Relaxed surfaces of CsPaLa2O6 (P-3m1)

Miller indices refer to the conventional cell with roughly a = 3.9 Å, c = 13.4 Å. A slab's termination, or an adsorbate's site, needn't be the most stable one. Unless it was free, the lattice is the bulk crystal's, which may come from another functional.

A (0001) slab (2 Cs, 4 La, 12 O and 2 Pa atoms), relaxed in r2SCAN:
20
Lattice="3.8713 0 0 0 6.7053 0 0 0 29.4887" pbc="T T F"
Cs 0 0.156 8.487
O 1.936 5.705 10.324
O 0 2.163 10.51
La 0 4.44 11.467
La 1.936 1.142 11.608
O 1.936 3.416 12.532
O 0 6.647 12.583
O 1.936 1.141 14.092
O 0 4.447 14.118
Pa 1.936 3.37 14.742
Pa 0 6.688 14.746
O 0 2.212 15.397
O 1.936 5.611 15.37
O 1.936 3.411 16.905
O 0 6.642 16.957
La 0 2.211 17.881
La 1.936 5.618 18.022
O 1.936 1.189 18.978
O 0 4.353 19.165
Cs 1.936 3.196 21.002

A (0001) slab (4 Cs, 8 La, 24 O and 4 Pa atoms), relaxed in r2SCAN with the first 26 atoms held:
40
Lattice="3.8713 0 0 0 6.7053 0 0 0 42.5974" pbc="T T F"
O 1.936 1.118 14.11
O 0 4.47 14.11
Pa 0 0 14.744
Pa 1.936 3.353 14.744
O 0 2.235 15.379
O 1.936 5.588 15.379
O 0 0 16.903
O 1.936 3.353 16.903
La 0 2.235 17.912
La 1.936 5.588 17.912
O 1.936 1.118 19.038
O 0 4.47 19.038
Cs 0 0 21.299
Cs 1.936 3.353 21.299
O 0 2.235 23.56
O 1.936 5.588 23.56
La 1.936 1.118 24.685
La 0 4.47 24.685
O 0 0 25.695
O 1.936 3.353 25.695
O 1.936 1.118 27.219
O 0 4.47 27.219
Pa 0 0 27.853
Pa 1.936 3.353 27.853
O 0 2.235 28.488
O 1.936 5.588 28.488
Cs 0 0.144 8.488
O 1.936 5.697 10.333
O 0 2.165 10.502
La 0 4.441 11.481
La 1.936 1.139 11.6
O 1.936 3.399 12.539
O 0 6.664 12.576
O 1.936 3.394 30.022
O 0 6.659 30.058
La 0 2.213 30.998
La 1.936 5.617 31.116
O 1.936 1.188 32.095
O 0 4.361 32.264
Cs 1.936 3.209 34.109
